Relaxed structures from a DFT study of these cases:
- a Ge dangling bond (backed by three O) with added H near the interface of nitrided GeO2 on Ge(001)
- a Ge dangling bond (backed by three O) near the interface of nitrided GeO2 on Ge(001)

They can include metastable forms and reference structures, such as a clean host or a free molecule. Learned potentials proposed many of the starting structures, and made any amorphous part.

A periodic cell (Ge125H5N8O56, charge +1), relaxed in r2SCAN:
194
Lattice="11.3532 0 0 0 11.3532 0 0.4159 -0.037 28.0251" pbc="T T T"
O 5.629 5.619 0.134
O 0.171 6.16 0.119
O 5.633 11.205 0.139
Ge 4.429 4.516 0.829
Ge 6.986 6.613 0.787
Ge 4.511 9.986 0.809
Ge 1.18 0.914 0.924
Ge 1.503 7.081 0.946
Ge 10.633 10.587 0.946
Ge 9.575 3.563 1.019
Ge 7.738 1.913 1.184
Ge 5.9 8.444 2.105
Ge 0.154 2.729 2.231
Ge 5.767 2.864 2.228
Ge 8.636 5.519 2.213
Ge 0.176 8.687 2.208
Ge 8.798 0.061 2.334
Ge 2.913 5.674 2.34
Ge 2.966 11.255 2.263
Ge 10.085 7.09 3.519
Ge 4.393 1.382 3.621
Ge 4.445 7.114 3.645
Ge 7.32 9.877 3.568
Ge 1.543 4.166 3.667
Ge 7.189 4.252 3.741
Ge 10.156 1.413 3.829
Ge 1.621 9.881 3.776
Ge 0.136 5.665 5.014
Ge 8.699 8.473 5.036
Ge 5.873 11.306 5.002
Ge 2.989 2.781 5.09
Ge 8.657 2.833 5.137
Ge 5.823 5.703 5.124
Ge 3.046 8.469 5.137
Ge 0.212 11.325 5.179
Ge 7.258 1.363 6.497
Ge 4.404 4.234 6.499
Ge 10.085 4.282 6.506
Ge 1.586 7.026 6.491
Ge 7.271 7.115 6.515
Ge 4.464 9.929 6.502
Ge 10.109 9.885 6.512
Ge 1.603 1.4 6.575
Ge 0.155 2.847 7.937
Ge 5.837 2.805 7.896
Ge 2.998 5.635 7.946
Ge 8.687 5.697 7.926
Ge 0.187 8.467 7.909
Ge 3.039 11.325 7.94
Ge 8.691 11.322 7.927
Ge 5.858 8.518 7.95
Ge 4.437 1.399 9.345
Ge 7.253 4.256 9.299
Ge 1.618 9.876 9.338
Ge 10.093 1.415 9.37
Ge 1.583 4.232 9.379
Ge 4.425 7.077 9.371
Ge 10.12 7.091 9.351
Ge 7.285 9.927 9.366
Ge 0.194 11.299 10.735
Ge 5.86 -0.001 10.757
Ge 3.017 2.796 10.768
Ge 8.65 2.886 10.755
Ge 5.863 5.644 10.77
Ge 0.183 5.688 10.769
Ge 3.018 8.492 10.826
Ge 8.704 8.503 10.766
Ge 1.625 1.332 12.167
Ge 7.206 1.48 12.163
Ge 4.437 4.212 12.186
Ge 10.073 4.328 12.174
Ge 7.298 7.078 12.186
Ge 4.492 9.93 12.214
Ge 10.133 9.899 12.185
Ge 1.584 7.057 12.253
Ge 11.485 2.798 13.424
Ge 8.681 0.066 13.454
Ge 3.043 5.596 13.617
Ge 5.913 8.485 13.624
Ge 3.094 -0.018 13.658
Ge 5.781 2.811 13.703
Ge 8.708 5.763 13.7
Ge 11.488 8.46 13.687
Ge 10.06 1.472 14.874
Ge 1.525 4.102 14.879
Ge 7.35 10.036 14.923
Ge 7.286 4.247 15.009
Ge 4.476 7.046 15.017
Ge 1.651 9.887 15
Ge 4.399 1.383 15.262
Ge 10.013 7.212 15.31
Ge 11.585 0.108 16.158
Ge 0.355 5.695 16.28
Ge 8.738 2.88 16.36
Ge 6.027 5.782 16.435
Ge 2.772 8.137 16.363
Ge 2.542 2.565 16.534
Ge 9.061 9.28 16.508
Ge 5.987 11.29 16.529
O 1.736 6.735 16.585
O 7.241 7.014 16.929
N 1.261 1.328 17.212
H 9.67 3.734 17.213
N 10.449 10.359 17.179
O 4.943 10.254 17.54
Ge 7.266 1.601 17.809
O 11.549 4.776 17.829
O 5.412 5.236 18.011
O 5.719 2.447 18.132
N 2.966 3.605 18.062
O 3.187 8.25 18.073
N 8.087 9.4 18.112
Ge 7.328 7.792 18.516
Ge 4.708 3.767 18.65
O 11.206 7.896 18.741
Ge 4.547 9.057 18.758
Ge 11.11 9.649 18.753
O 1.394 10.257 18.798
Ge 1.581 0.649 18.862
Ge 1.565 4.459 18.902
O 5.74 7.873 19.198
O 3.2 0.983 19.414
N 8.236 1.138 19.356
O 8.382 6.866 19.522
Ge 8.452 10.624 19.495
O 1.912 6.022 19.607
O 8.659 4.039 19.854
O 0.44 0.969 20.145
Ge 0.527 6.982 20.078
O 10.055 10.172 20.063
O 0.971 3.652 20.337
O 4.123 9.707 20.318
O 4.813 3.775 20.406
Ge 8.914 5.624 20.585
O 7.212 10.073 20.586
Ge 3.929 0.016 20.684
Ge 8.524 2.456 20.665
O 5.438 0.857 20.894
O 10.62 5.987 20.859
Ge 0.333 2.315 21.23
O 1.173 8.12 21.237
Ge 5.451 2.52 21.456
O 9.984 2.382 21.662
O 7.161 2.702 21.789
O 8.037 5.672 22.112
O 2.999 0.087 22.162
Ge 7.253 9.973 22.322
H 0.423 5.591 22.481
O 8.136 8.473 22.586
O 1.292 2.224 22.72
O 4.328 2.561 22.838
Ge 1.41 7.601 22.895
H 5.868 10.03 22.916
O 8.325 11.252 22.92
O 1.198 5.871 22.991
O 5.631 7.203 22.952
Ge 2.882 1.58 23.073
Ge 7.382 6.989 23.058
O 2.99 7.984 23.534
O 11.497 8.531 23.683
Ge 4.446 7.314 24.225
Ge 8.584 0.046 24.642
O 3.044 0.95 24.76
O 7.645 6.791 24.755
O 4.386 5.696 24.936
O 9.368 1.578 24.987
Ge 11.05 9.393 25.108
O 2.752 3.406 25.167
O 9.385 9.925 25.197
O 0.46 10.992 25.187
O 6.94 -0.03 25.325
H 7.116 4.052 25.352
O 10.306 5.852 25.614
O 4.9 8.338 25.585
N 8.043 4.172 25.741
O 1.729 6.058 25.654
Ge 3.077 5.002 25.816
Ge 8.57 5.88 25.897
Ge 2.012 11.312 25.863
O 2.581 9.72 26.194
Ge 8.928 2.7 26.287
O 5.151 1.932 26.416
Ge 3.45 2.302 26.36
Ge 11.618 6.574 26.478
O 11.406 8.322 26.462
Ge 6.461 0.799 26.789
Ge 3.893 8.812 26.95
N 2.252 1.187 27.197
O 10.268 3.338 27.253
O 3.714 4.063 27.34
N 7.908 1.667 27.39
O 8.372 6.848 27.355
O 3.099 7.376 27.643
H 10.519 10.271 27.574

A periodic cell (Ge125H5N8O56, net moment 1 μB), relaxed in r2SCAN:
194
Lattice="11.3532 0 0 0 11.3532 0 0.4159 -0.037 28.0251" pbc="T T T"
O 5.507 0.048 0.162
O 5.653 5.471 0.187
O 0.123 6.204 0.209
Ge 6.938 6.563 0.801
Ge 4.51 10.049 0.775
Ge 1.186 0.946 0.858
Ge 10.648 10.598 0.948
Ge 9.554 3.574 1.05
Ge 4.459 4.404 0.989
Ge 1.501 7.072 1.016
Ge 7.707 1.929 1.195
Ge 5.88 8.462 2.074
Ge 0.162 2.738 2.215
Ge 8.62 5.532 2.244
Ge 0.167 8.69 2.239
Ge 2.947 11.273 2.243
Ge 8.797 0.07 2.319
Ge 5.805 2.852 2.361
Ge 2.941 5.672 2.385
Ge 10.068 7.104 3.541
Ge 7.316 9.876 3.552
Ge 4.378 1.358 3.654
Ge 1.538 4.173 3.677
Ge 4.433 7.152 3.658
Ge 10.148 1.433 3.817
Ge 7.211 4.266 3.806
Ge 1.606 9.914 3.78
Ge 0.124 5.665 5.02
Ge 8.679 8.48 5.046
Ge 5.861 11.286 5.011
Ge 2.973 2.779 5.101
Ge 5.812 5.731 5.138
Ge 3.032 8.498 5.144
Ge 8.674 2.842 5.166
Ge 0.193 11.344 5.181
Ge 7.25 1.361 6.492
Ge 4.392 4.242 6.496
Ge 10.091 4.287 6.53
Ge 1.578 7.036 6.485
Ge 7.258 7.125 6.533
Ge 4.457 9.928 6.522
Ge 10.097 9.893 6.511
Ge 1.587 1.406 6.586
Ge 5.827 2.807 7.887
Ge 2.985 5.64 7.943
Ge 8.677 5.699 7.932
Ge 0.174 8.469 7.904
Ge 3.027 11.329 7.943
Ge 8.678 11.323 7.929
Ge 0.152 2.851 7.955
Ge 5.844 8.517 7.969
Ge 4.426 1.403 9.34
Ge 7.242 4.254 9.294
Ge 1.608 9.874 9.334
Ge 10.08 1.414 9.371
Ge 1.578 4.237 9.384
Ge 4.41 7.072 9.375
Ge 10.11 7.093 9.351
Ge 7.274 9.93 9.37
Ge 0.181 11.293 10.727
Ge 5.845 0.001 10.752
Ge 3.009 2.796 10.767
Ge 8.633 2.882 10.751
Ge 5.849 5.637 10.766
Ge 0.17 5.686 10.77
Ge 3.002 8.486 10.825
Ge 8.692 8.501 10.765
Ge 1.61 1.327 12.154
Ge 7.189 1.476 12.159
Ge 4.43 4.206 12.184
Ge 10.058 4.321 12.167
Ge 7.282 7.073 12.178
Ge 4.478 9.927 12.204
Ge 10.124 9.893 12.178
Ge 1.567 7.055 12.252
Ge 8.668 0.057 13.437
Ge 11.466 2.784 13.415
Ge 3.03 5.589 13.604
Ge 5.9 8.482 13.615
Ge 3.075 11.327 13.643
Ge 5.766 2.804 13.702
Ge 8.691 5.755 13.688
Ge 11.471 8.454 13.686
Ge 10.042 1.451 14.864
Ge 1.514 4.089 14.856
Ge 7.348 10.027 14.911
Ge 7.278 4.238 15.002
Ge 4.462 7.04 15.001
Ge 1.639 9.88 14.99
Ge 4.377 1.368 15.246
Ge 9.988 7.203 15.299
Ge 11.56 0.082 16.153
Ge 0.333 5.683 16.246
Ge 8.722 2.858 16.349
Ge 2.755 8.126 16.346
Ge 6.021 5.784 16.411
Ge 2.519 2.545 16.507
Ge 9.046 9.266 16.514
Ge 5.969 11.272 16.5
O 1.692 6.747 16.566
O 7.229 7.019 16.912
N 1.216 1.327 17.189
H 9.655 3.699 17.212
N 10.452 10.314 17.188
O 4.936 10.174 17.455
Ge 7.235 1.585 17.784
O 11.529 4.758 17.786
N 2.958 3.623 17.999
O 5.397 5.25 17.984
O 5.697 2.459 18.064
O 3.167 8.221 18.057
N 8.063 9.395 18.114
Ge 7.314 7.779 18.508
Ge 4.692 3.774 18.604
Ge 4.535 9.029 18.722
Ge 1.539 0.65 18.841
Ge 11.1 9.621 18.783
O 1.378 10.251 18.808
Ge 1.553 4.455 18.851
O 11.208 7.877 18.86
O 5.726 7.853 19.19
O 3.197 0.968 19.277
N 8.198 1.13 19.334
O 8.377 6.861 19.505
Ge 8.427 10.62 19.497
O 1.885 5.997 19.595
O 8.532 4.03 19.819
O 0.399 0.96 20.123
O 10.03 10.178 20.067
Ge 0.483 6.879 20.166
O 0.996 3.586 20.253
O 4.13 9.717 20.263
O 4.803 3.794 20.355
Ge 3.902 0.03 20.584
Ge 8.45 2.453 20.642
Ge 8.858 5.593 20.571
O 7.2 10.107 20.615
O 5.397 0.879 20.834
O 10.572 5.844 20.825
Ge 11.63 2.328 21.188
Ge 5.387 2.532 21.427
O 1.129 7.88 21.431
O 9.928 2.408 21.607
O 7.099 2.687 21.784
O 2.874 0.107 21.978
O 7.985 5.684 22.095
Ge 7.286 9.991 22.352
O 8.203 8.499 22.556
O 1.218 2.248 22.679
O 4.207 2.576 22.746
Ge 2.795 1.535 22.99
O 5.692 7.337 22.954
H 5.904 10.039 22.954
O 8.331 11.277 22.976
Ge 7.423 7.034 23.054
Ge 1.494 7.447 23.076
O 1.628 5.67 23.254
O 3.044 8.131 23.528
O 11.522 8.268 23.894
Ge 4.467 7.345 24.197
H 11.222 3.649 24.528
O 2.986 0.874 24.589
O 4.171 5.657 24.58
Ge 8.587 0.029 24.709
Ge 2.503 5.14 24.717
O 7.693 6.848 24.75
O 9.393 1.54 25.088
O 2.616 3.466 25.223
Ge 11.07 9.363 25.177
O 9.393 9.886 25.187
O 0.467 10.956 25.173
H 7.123 4.074 25.309
O 6.954 -0.031 25.41
N 8.087 4.191 25.599
O 10.32 5.886 25.677
O 4.908 8.206 25.665
Ge 2.041 0.02 25.792
O 1.776 6.257 25.839
Ge 8.578 5.893 25.891
O 5.043 1.942 26.168
O 2.614 9.772 26.158
Ge 8.899 2.74 26.298
Ge 3.427 2.565 26.553
Ge 11.599 6.642 26.569
O 11.341 8.385 26.617
Ge 6.357 0.927 26.76
Ge 3.883 8.851 26.951
N 2.244 1.248 27.132
O 10.223 3.379 27.28
N 7.772 1.835 27.405
O 8.318 6.812 27.369
H 10.471 10.31 27.598
O 3.687 3.731 27.838
O 3.111 7.535 27.83

A periodic cell (Ge125H5N8O56, net moment 1 μB), relaxed in r2SCAN:
194
Lattice="11.3532 0 0 0 11.3532 0 0.4159 -0.037 28.0251" pbc="T T T"
O 0.15 6.095 0.063
O 5.587 11.182 0.124
O 5.724 5.55 0.263
Ge 7.043 6.592 0.848
Ge 4.515 9.925 0.795
Ge 1.179 0.876 0.88
Ge 4.6 4.295 0.878
Ge 1.524 6.936 0.905
Ge 10.679 10.51 0.966
Ge 9.586 3.527 1.054
Ge 7.749 1.874 1.24
Ge 5.925 8.42 2.127
Ge 0.189 2.692 2.224
Ge 0.255 8.6 2.2
Ge 2.994 11.244 2.234
Ge 8.842 0.009 2.334
Ge 3.002 5.547 2.278
Ge 8.696 5.496 2.261
Ge 5.901 2.857 2.434
Ge 10.141 7.066 3.548
Ge 4.448 7.064 3.625
Ge 7.346 9.855 3.584
Ge 4.435 1.337 3.655
Ge 1.585 4.139 3.661
Ge 10.19 1.384 3.828
Ge 1.665 9.859 3.761
Ge 7.31 4.251 3.86
Ge 0.186 5.635 5.03
Ge 8.731 8.452 5.048
Ge 5.901 11.27 5.035
Ge 3.015 2.752 5.098
Ge 5.851 5.699 5.141
Ge 3.089 8.451 5.133
Ge 8.754 2.81 5.204
Ge 0.248 11.296 5.174
Ge 7.291 1.351 6.512
Ge 4.429 4.219 6.504
Ge 1.625 7.02 6.496
Ge 7.296 7.107 6.535
Ge 4.496 9.898 6.529
Ge 10.137 9.874 6.519
Ge 1.63 1.378 6.584
Ge 10.159 4.267 6.558
Ge 5.866 2.799 7.905
Ge 8.718 5.685 7.938
Ge 0.215 8.458 7.914
Ge 8.72 11.313 7.943
Ge 0.212 2.831 7.976
Ge 3.031 5.63 7.956
Ge 5.892 8.507 7.982
Ge 3.068 11.312 7.951
Ge 7.275 4.256 9.31
Ge 1.638 9.875 9.349
Ge 4.459 1.399 9.354
Ge 10.117 1.413 9.386
Ge 1.624 4.233 9.405
Ge 4.449 7.071 9.391
Ge 10.142 7.092 9.36
Ge 7.31 9.93 9.388
Ge 0.214 11.3 10.749
Ge 5.879 0.008 10.773
Ge 3.053 2.802 10.792
Ge 8.669 2.889 10.767
Ge 5.887 5.645 10.788
Ge 0.205 5.693 10.78
Ge 3.037 8.495 10.837
Ge 8.729 8.506 10.783
Ge 1.642 1.342 12.176
Ge 7.217 1.496 12.18
Ge 4.463 4.225 12.213
Ge 10.085 4.343 12.181
Ge 7.313 7.091 12.201
Ge 4.502 9.944 12.225
Ge 10.148 9.91 12.202
Ge 1.595 7.072 12.265
Ge 11.498 2.815 13.425
Ge 8.686 0.075 13.464
Ge 3.056 5.618 13.626
Ge 5.921 8.502 13.635
Ge 3.104 -0.002 13.673
Ge 5.803 2.835 13.733
Ge 8.724 5.783 13.714
Ge 11.504 8.48 13.704
Ge 10.062 1.496 14.867
Ge 1.527 4.134 14.877
Ge 7.336 10.065 14.939
Ge 7.301 4.285 15.041
Ge 4.474 7.078 15.03
Ge 1.657 9.913 15.022
Ge 4.395 1.414 15.273
Ge 10.012 7.253 15.321
Ge 11.577 0.14 16.159
Ge 0.36 5.739 16.269
Ge 8.75 2.895 16.369
Ge 2.781 8.175 16.397
Ge 2.535 2.603 16.534
Ge 6.024 5.831 16.451
Ge 9.039 9.321 16.529
Ge 5.966 11.321 16.546
O 1.751 6.763 16.593
O 7.194 7.1 16.954
N 1.244 1.373 17.204
H 9.695 3.723 17.232
N 10.428 10.406 17.183
O 4.92 10.279 17.546
Ge 7.253 1.636 17.805
O 11.539 4.814 17.807
N 2.963 3.664 18.048
O 5.39 5.311 18.025
O 5.722 2.533 18.066
O 3.173 8.297 18.113
N 8.062 9.461 18.133
Ge 7.279 7.866 18.547
Ge 4.703 3.822 18.644
O 11.171 7.944 18.721
Ge 4.501 9.145 18.82
Ge 11.09 9.699 18.757
O 1.376 10.302 18.785
Ge 1.568 0.696 18.855
Ge 1.555 4.508 18.885
O 5.708 7.971 19.264
O 3.195 1.034 19.364
N 8.216 1.186 19.357
O 8.337 6.928 19.537
Ge 8.435 10.677 19.519
O 1.878 6.077 19.589
O 8.616 4.098 19.836
O 0.42 1.01 20.13
Ge 0.483 7.023 20.06
O 10.042 10.22 20.072
O 0.947 3.686 20.298
O 4.826 3.831 20.393
O 4.059 9.826 20.361
Ge 8.871 5.674 20.587
O 7.208 10.13 20.622
Ge 3.878 0.15 20.727
Ge 8.507 2.514 20.652
O 10.585 6.015 20.833
O 5.425 0.94 20.863
Ge 0.32 2.357 21.217
O 1.091 8.177 21.224
Ge 5.455 2.587 21.468
O 9.967 2.436 21.633
O 7.167 2.755 21.792
O 8.008 5.717 22.119
O 2.932 0.352 22.159
H 0.527 5.504 22.387
Ge 7.223 10.015 22.359
O 8.084 8.504 22.63
O 1.224 2.35 22.718
O 1.338 5.84 22.795
O 4.379 2.664 22.855
O 5.577 7.229 22.914
Ge 1.362 7.59 22.858
H 5.827 10.085 22.928
O 8.302 11.278 22.975
Ge 7.32 7.013 23.075
Ge 2.846 1.82 23.199
O 2.922 8.051 23.49
O 11.368 8.346 23.699
Ge 4.345 7.27 24.152
Ge 8.548 0.053 24.703
O 3.075 0.828 24.74
O 4.165 5.593 24.652
O 2.665 3.18 24.76
O 7.548 6.788 24.774
O 9.357 1.562 25.088
Ge 10.991 9.326 25.082
O 0.479 10.877 25.058
O 9.346 9.915 25.224
O 6.9 0.017 25.368
H 6.997 4.037 25.483
Ge 2.825 4.845 25.453
O 1.558 6.012 25.456
O 10.212 5.827 25.594
O 4.843 8.196 25.564
N 7.973 4.166 25.723
Ge 1.999 11.225 25.807
Ge 8.488 5.876 25.91
O 2.561 9.654 26.23
Ge 3.301 2.295 26.274
Ge 8.854 2.717 26.34
O 5.027 1.952 26.439
Ge 11.552 6.531 26.436
O 11.351 8.281 26.454
Ge 6.361 0.856 26.816
Ge 3.873 8.716 26.941
O 3.222 3.996 26.98
N 2.131 1.141 27.118
O 10.211 3.358 27.276
O 8.359 6.849 27.373
N 7.79 1.744 27.452
O 3.032 7.294 27.568
H 10.552 10.222 27.593

A periodic cell (Ge125H5N8O56, net moment 1 μB), relaxed in r2SCAN:
194
Lattice="11.3532 0 0 0 11.3532 0 0.4159 -0.037 28.0251" pbc="T T T"
O 0.222 6.093 0.045
O 5.466 0.009 0.107
O 5.663 5.468 0.165
Ge 6.949 6.55 0.804
Ge 4.495 10.023 0.793
Ge 1.183 0.932 0.872
Ge 1.52 7.029 0.934
Ge 10.645 10.587 0.939
Ge 9.559 3.566 1.036
Ge 4.486 4.399 0.994
Ge 7.72 1.909 1.193
Ge 5.894 8.449 2.075
Ge 0.165 2.737 2.211
Ge 8.623 5.514 2.245
Ge 0.163 8.644 2.175
Ge 8.8 0.048 2.316
Ge 2.943 11.263 2.253
Ge 5.812 2.827 2.352
Ge 2.952 5.667 2.368
Ge 10.077 7.085 3.532
Ge 7.316 9.869 3.559
Ge 4.381 1.347 3.659
Ge 1.541 4.175 3.672
Ge 4.435 7.149 3.656
Ge 10.148 1.425 3.811
Ge 7.209 4.248 3.805
Ge 1.594 9.871 3.752
Ge 0.129 5.659 5.019
Ge 8.689 8.472 5.034
Ge 5.864 11.279 5.014
Ge 2.976 2.778 5.092
Ge 5.812 5.718 5.133
Ge 3.027 8.486 5.141
Ge 8.674 2.829 5.168
Ge 0.194 11.322 5.16
Ge 7.25 1.354 6.5
Ge 4.391 4.235 6.499
Ge 10.094 4.279 6.529
Ge 1.577 7.026 6.492
Ge 7.264 7.119 6.524
Ge 4.454 9.922 6.519
Ge 10.096 9.885 6.508
Ge 1.589 1.393 6.568
Ge 0.15 2.833 7.941
Ge 5.831 2.807 7.888
Ge 2.99 5.637 7.945
Ge 8.678 5.693 7.928
Ge 0.179 8.471 7.903
Ge 3.024 11.324 7.938
Ge 8.686 11.322 7.926
Ge 5.844 8.508 7.959
Ge 4.424 1.402 9.338
Ge 7.242 4.255 9.299
Ge 10.111 7.094 9.349
Ge 1.608 9.876 9.339
Ge 10.084 1.41 9.375
Ge 1.576 4.227 9.375
Ge 4.413 7.071 9.378
Ge 7.274 9.927 9.362
Ge 5.847 0 10.75
Ge 8.641 2.888 10.749
Ge 0.182 11.292 10.734
Ge 3.006 2.794 10.768
Ge 5.852 5.641 10.77
Ge 0.175 5.686 10.764
Ge 3.008 8.492 10.825
Ge 8.69 8.502 10.764
Ge 1.61 1.328 12.167
Ge 7.195 1.482 12.153
Ge 4.427 4.211 12.185
Ge 10.06 4.329 12.17
Ge 1.573 7.059 12.249
Ge 7.286 7.076 12.186
Ge 4.479 9.931 12.212
Ge 10.122 9.895 12.185
Ge 8.663 0.062 13.442
Ge 11.473 2.799 13.42
Ge 3.029 5.597 13.609
Ge 5.904 8.49 13.619
Ge 3.082 -0.018 13.653
Ge 5.771 2.809 13.691
Ge 8.708 5.771 13.692
Ge 11.466 8.445 13.683
Ge 10.04 1.468 14.86
Ge 1.51 4.108 14.875
Ge 7.35 10.031 14.924
Ge 7.281 4.251 14.987
Ge 4.464 7.049 15.009
Ge 1.632 9.876 14.982
Ge 4.391 1.387 15.246
Ge 9.999 7.211 15.326
Ge 11.57 0.103 16.134
Ge 8.728 2.887 16.346
Ge 0.336 5.683 16.295
Ge 2.743 8.123 16.349
Ge 6.03 5.79 16.411
Ge 2.537 2.573 16.504
Ge 9.068 9.291 16.52
Ge 5.981 11.3 16.499
O 1.708 6.731 16.641
O 7.258 7.003 16.934
N 1.254 1.329 17.167
H 9.658 3.734 17.208
N 10.455 10.374 17.206
O 4.953 10.283 17.551
Ge 7.25 1.609 17.783
O 11.539 4.782 17.876
N 2.954 3.619 18.046
O 5.407 5.242 17.986
O 3.158 8.285 18.059
N 8.084 9.412 18.126
O 5.707 2.44 18.167
Ge 7.322 7.801 18.507
Ge 4.699 3.78 18.623
Ge 4.541 9.061 18.726
Ge 1.556 0.692 18.825
O 11.199 7.934 18.831
Ge 11.094 9.688 18.792
Ge 1.582 4.479 18.908
O 1.375 10.298 18.898
O 5.723 7.867 19.168
O 3.194 1.008 19.332
N 8.195 1.147 19.35
Ge 8.424 10.64 19.504
O 1.908 6.043 19.646
O 8.363 6.912 19.563
O 8.544 4.055 19.821
O 0.353 1.126 20.019
Ge 0.468 6.929 20.111
O 10.032 10.217 20.093
O 4.124 9.711 20.289
O 1.101 3.731 20.446
O 4.776 3.819 20.382
Ge 3.89 0.023 20.603
Ge 8.444 2.474 20.644
Ge 8.865 5.614 20.572
O 7.198 10.1 20.616
O 10.585 5.896 20.826
O 5.378 0.868 20.913
Ge 11.628 2.39 21.197
Ge 5.371 2.543 21.433
O 1.126 7.918 21.4
O 9.927 2.471 21.618
O 7.085 2.716 21.779
O 2.833 0.093 21.986
O 8.031 5.687 22.12
H 1.791 5.16 22.279
Ge 7.291 10 22.351
O 8.215 8.514 22.589
O 1.199 2.254 22.704
O 4.157 2.61 22.736
O 5.698 7.328 22.907
O 8.341 11.295 22.949
Ge 2.777 1.525 22.987
Ge 1.481 7.585 23.049
H 5.918 10.04 22.972
O 1.696 5.633 23.13
Ge 7.437 7.038 23.053
O 3.068 8.11 23.474
O 11.496 8.341 23.849
Ge 4.511 7.369 24.174
O 4.194 5.664 24.537
O 2.988 0.897 24.593
Ge 8.582 0.061 24.682
Ge 2.576 5.113 24.768
O 7.621 6.823 24.757
O 9.398 1.562 25.063
Ge 11.052 9.408 25.188
O 9.381 9.912 25.168
O 0.48 10.977 25.175
O 2.576 3.472 25.276
H 7.092 4.053 25.32
O 6.945 -0.013 25.364
O 1.636 6.384 25.464
N 8.062 4.174 25.586
O 10.282 5.897 25.595
O 4.922 8.221 25.634
Ge 2.063 0.022 25.798
Ge 8.543 5.875 25.885
O 2.646 9.764 26.087
O 5.065 1.959 26.151
Ge 8.887 2.734 26.298
Ge 11.566 6.64 26.487
Ge 3.454 2.539 26.591
O 11.332 8.379 26.584
Ge 6.361 0.911 26.746
Ge 3.877 8.831 26.943
N 2.273 1.232 27.143
O 10.212 3.398 27.253
N 7.784 1.797 27.396
O 8.34 6.793 27.365
O 3.032 7.446 27.626
H 10.467 10.348 27.576
O 3.71 3.769 27.803
